Relaxed crystal structures

FeMo3O6 (R3), relaxed in r2SCAN+U:
{"group": "R3", "cell": {"a": 5.233, "c": 14.63}, "sites": [["Mo", "3a", 0, 0, 0.154], ["Fe", "3a", 0, 0, 0.3527], ["Mo", "3a", 0, 0, 0.6535], ["Mo", "3a", 0, 0, 0.8458], ["O", "9b", 0.3052, 0.0043, 0.2514], ["O", "9b", 0.9884, 0.6769, 0.7475]]}

FeMo3O6 (Pc), relaxed in r2SCAN+U:
{"group": "Pc", "cell": {"a": 7.712, "b": 5.257, "c": 5.772, "beta": 96.43}, "sites": [["Mo", "2a", 0.843, 0.2515, 0.308], ["Mo", "2a", 0.3534, 0.7491, 0.8053], ["Fe", "2a", 0.6526, 0.249, 0.726], ["Mo", "2a", 0.1552, 0.7497, 0.1874], ["O", "2a", 0.5985, 0.417, 0.3382], ["O", "2a", 0.8966, 0.395, 0.6558], ["O", "2a", 0.7484, 0.9412, 0.4965], ["O", "2a", 0.0978, 0.9057, 0.8428], ["O", "2a", 0.418, 0.8992, 0.1524], ["O", "2a", 0.2527, 0.4382, -0.0039]]}

FeMo3O6 (Pc), relaxed in r2SCANh:
{"group": "Pc", "cell": {"a": 7.541, "b": 5.112, "c": 5.817, "beta": 101.41}, "sites": [["Mo", "2a", 0.843, 0.2487, 0.308], ["Mo", "2a", 0.3378, 0.7479, 0.7609], ["Fe", "2a", 0.6519, 0.2471, 0.7014], ["Mo", "2a", 0.1451, 0.7467, 0.1156], ["O", "2a", 0.5881, 0.4125, 0.299], ["O", "2a", 0.8971, 0.4124, 0.6436], ["O", "2a", 0.748, 0.939, 0.4877], ["O", "2a", 0.082, 0.9218, 0.7797], ["O", "2a", 0.4091, 0.9058, 0.1058], ["O", "2a", 0.243, 0.4243, 0.9374]]}

BaMo2O4 (Fd-3m), relaxed in r2SCAN+U:
{"group": "Fd-3m", "origin": 2, "cell": {"a": 9.493}, "sites": [["Ba", "8a", 0.125, 0.125, 0.125], ["Mo", "16d", 0.5, 0.5, 0.5], ["O", "32e", 0.2746, 0.2746, 0.2746]]}
